Relaxed structures from a DFT study of a stack of WS2, MoS2 and WS2 (bottom to top) in AbA BcB CbC stacking; sites lettered from the bottom, anions in capitals, strained to a common lattice

They can include metastable forms, forms that only their symmetry keeps from distorting, and reference structures, such as a clean host or a free molecule. Many lattices were held, and may come from another functional.

A free-standing sheet (1 Mo, 6 S and 2 W atoms), relaxed in r2SCAN+rVV10:
9
Lattice="2.7476 -1.5863 0 2.7476 1.5863 0 0 0 30" pbc="T T F"
S 0 0 7.195
W 1.832 0 8.759
S 0 0 10.325
S 1.832 0 13.436
Mo 3.663 0 14.994
S 1.832 0 16.553
S 3.663 0 19.681
W 1.832 0 21.246
S 3.663 0 22.811

A free-standing sheet (1 Mo, 6 S and 2 W atoms), relaxed in rev-vdW-DF2:
9
Lattice="2.7435 -1.584 0 2.7435 1.584 0 0 0 30" pbc="T T F"
S 0 0 7.234
W 1.829 0 8.813
S 0 0 10.394
S 1.829 0 13.423
Mo 3.658 0 14.993
S 1.829 0 16.564
S 3.658 0 19.613
W 1.829 0 21.194
S 3.658 0 22.773

A free-standing sheet (1 Mo, 6 S and 2 W atoms), relaxed in optB86b-vdW:
9
Lattice="2.7419 -1.583 0 2.7419 1.583 0 0 0 30" pbc="T T F"
S 0 0 7.213
W 1.828 0 8.793
S 0 0 10.374
S 1.828 0 13.423
Mo 3.656 0 14.993
S 1.828 0 16.565
S 3.656 0 19.632
W 1.828 0 21.214
S 3.656 0 22.793

A free-standing sheet (1 Mo, 6 S and 2 W atoms), relaxed in LDA:
9
Lattice="2.7085 -1.5637 0 2.7085 1.5637 0 0 0 30" pbc="T T F"
S 0 0 7.393
W 1.806 0 8.959
S 0 0 10.526
S 1.806 0 13.436
Mo 3.611 0 14.99
S 1.806 0 16.547
S 3.611 0 19.482
W 1.806 0 21.05
S 3.611 0 22.616
